Relaxed surfaces of ZnAl2Ga3As6 (P31m)

Miller indices refer to the conventional cell with roughly a = 6.9 Å, c = 6.6 Å. A slab's termination, or an adsorbate's site, needn't be the most stable one. Unless it was free, the lattice is the bulk crystal's, which may come from another functional.

A (10-10) slab (4 Al, 12 As, 6 Ga and 2 Zn atoms), relaxed in r2SCAN with the first 8 atoms held:
24
Lattice="6.6216 0 0 0 6.893 0 0 0 23.8989" pbc="T T F"
As 2.42 0 10.95
Al 6.563 0 10.95
Ga 3.307 4.59 10.959
As 5.745 4.59 10.959
Ga 3.307 1.16 12.939
As 5.745 1.159 12.939
As 2.42 3.446 12.939
Zn 6.602 3.446 12.939
As 5.749 4.376 6.707
As 2.402 0.083 6.856
Ga 3.546 4.957 7.408
Zn 0.077 6.457 7.408
Ga 3.271 1.12 8.885
Al 6.499 3.502 8.866
As 5.735 1.162 8.963
As 2.387 3.439 8.972
As 5.712 4.624 14.914
As 2.388 6.878 14.92
Al 6.511 0.044 14.999
Ga 3.258 4.56 14.986
Al 0.168 3.093 16.421
Ga 3.508 1.523 16.45
As 5.761 1.04 17.121
As 2.443 3.573 17.09

A (10-10) slab (4 Al, 12 As, 6 Ga and 2 Zn atoms), relaxed in r2SCAN:
24
Lattice="6.6216 0 0 0 6.893 0 0 0 23.8891" pbc="T T F"
As 5.712 4.427 6.673
As 2.381 0.098 6.828
Ga 3.512 4.956 7.42
Al 0.107 6.435 7.483
Zn 6.538 3.507 8.808
Ga 3.237 1.13 8.891
As 5.701 1.186 8.954
As 2.377 3.442 8.971
As 2.394 0.021 10.95
Ga 3.283 4.6 10.948
As 5.733 4.617 10.891
Al 6.527 0.049 10.978
Ga 3.283 1.154 12.942
As 2.394 3.467 12.939
Al 6.527 3.496 12.912
As 5.733 1.171 12.998
As 5.701 4.633 14.936
As 2.377 6.889 14.918
Ga 3.237 4.576 14.998
Zn 6.538 0.06 15.081
Al 0.107 2.989 16.406
Ga 3.512 1.509 16.469
As 2.381 3.544 17.061
As 5.712 0.98 17.217

A (11-20) slab (6 Al, 18 As, 9 Ga and 3 Zn atoms), relaxed in r2SCAN with the first 12 atoms held:
36
Lattice="6.6216 0 0 0 11.939 0 0 0 21.993" pbc="T T F"
Ga 3.307 1.98 10.433
As 5.745 1.981 10.433
Ga 3.307 5.969 10.416
As 5.745 5.969 10.417
Ga 3.307 9.959 10.433
As 5.745 9.958 10.433
As 2.42 0 11.577
Zn 6.602 0 11.577
As 2.42 3.98 11.577
Al 6.563 3.98 11.577
As 2.42 7.959 11.577
Al 6.563 7.959 11.577
As 5.848 0 6.728
As 5.859 3.972 6.693
As 5.859 7.967 6.693
Ga 3.624 0 7.475
Ga 3.658 3.998 7.466
Ga 3.658 7.941 7.466
As 2.389 2.002 8.104
Al 6.476 2.007 8.083
As 2.389 5.969 8.111
Zn 6.496 5.969 8.063
As 2.389 9.937 8.104
Al 6.476 9.932 8.083
Ga 3.204 0 13.917
As 5.696 0 13.91
Ga 3.231 3.953 13.935
As 5.725 3.967 13.898
Ga 3.231 7.986 13.935
As 5.725 7.972 13.898
Al 0.298 1.97 14.49
Al 0.298 9.969 14.49
Zn 0.256 5.969 14.552
As 2.543 5.969 15.145
As 2.547 1.976 15.246
As 2.547 9.963 15.246

A (21-30) slab (10 Al, 30 As, 15 Ga and 5 Zn atoms), relaxed in r2SCAN with the first 24 atoms held:
60
Lattice="6.6216 0 0 0 18.2371 0 0 0 25.2143" pbc="T T F"
As 2.42 1.303 10.723
Zn 6.602 1.303 10.723
Ga 3.307 13.459 10.712
As 5.745 13.459 10.713
Ga 3.307 9.544 11.483
As 5.745 9.545 11.483
As 2.42 15.632 11.476
Al 6.563 15.632 11.476
Ga 3.307 5.655 12.231
As 5.745 5.655 12.231
As 2.42 11.724 12.228
Al 6.563 11.724 12.228
Ga 3.307 1.735 12.969
As 5.745 1.735 12.969
As 2.42 7.816 12.98
Zn 6.602 7.816 12.98
As 2.42 3.908 13.732
Al 6.563 3.908 13.732
Ga 3.307 16.058 13.739
As 5.745 16.058 13.739
As 2.42 0 14.484
Al 6.563 0 14.484
Ga 3.307 12.169 14.488
As 5.745 12.168 14.487
As 5.762 14.498 6.671
As 5.85 10.712 7.383
Ga 3.577 14.861 7.517
As 2.411 16.958 7.604
Al 0.152 16.187 8.067
As 5.847 6.895 8.21
Ga 3.672 10.919 8.196
Zn 6.495 12.879 8.43
As 2.382 12.946 8.476
As 5.872 2.994 8.979
Ga 3.627 7.026 8.956
As 2.389 9.1 9.203
Al 6.479 9.111 9.177
Ga 3.652 3.119 9.697
As 2.387 5.195 9.947
Al 6.476 5.187 9.931
Ga 3.262 17.352 9.888
As 5.733 17.369 9.921
As 2.407 14.33 15.227
Ga 3.201 8.284 15.28
As 5.695 8.255 15.273
Zn 6.559 14.34 15.353
Al 0.286 10.306 15.477
As 5.726 4.346 16.01
Ga 3.229 4.388 16.044
Al 0.295 6.425 16.212
As 2.552 10.493 16.167
As 5.712 0.406 16.762
Ga 3.214 0.5 16.795
As 2.546 6.582 16.947
Zn 0.268 2.488 17.019
Ga 3.57 15.271 17.163
Al 0.183 16.645 17.605
As 2.54 2.676 17.656
As 5.761 14.495 17.684
As 2.445 17.003 18.386

A (10-11) slab (6 Al, 18 As, 9 Ga and 3 Zn atoms), relaxed in r2SCAN with the first 16 atoms held:
36
Lattice="6.893 0 0 3.4465 8.9152 0 0 0 27.9436" pbc="T T F"
Ga 9.179 7.375 11.404
As 2.303 1.596 11.565
Al 6.893 2.21 12.106
As 3.446 5.383 12.287
Ga 5.75 6.049 12.874
As 5.733 0.27 13.036
Zn 3.446 0.907 13.61
As 6.893 4.05 13.765
Ga 2.303 4.703 14.367
As 5.749 7.859 14.507
Al 3.446 8.461 15.062
As 3.446 2.719 15.243
Ga 5.733 3.377 15.837
As 9.196 6.514 15.999
Al 6.893 7.128 16.54
As 6.893 1.386 16.721
As 3.411 0.144 7.737
Ga 2.651 2.318 7.99
As 2.518 4.573 8.437
Ga 5.434 0.783 8.963
As 3.421 7.815 9.235
Zn 7.252 4.693 9.492
Ga 5.635 8.65 9.933
As 5.712 2.925 10.062
Al 3.404 3.602 10.592
As 6.876 6.697 10.818
Ga 2.259 2.076 17.207
As 5.804 5.151 17.499
Zn 3.592 6.031 18.048
As 6.484 8.834 18.427
Ga 6.638 0.626 19.045
As 2.406 3.877 19.045
Al 6.886 3.761 19.103
Al 3.746 1.989 19.649
As 4.579 7.746 19.681
As 5.871 2.242 20.695
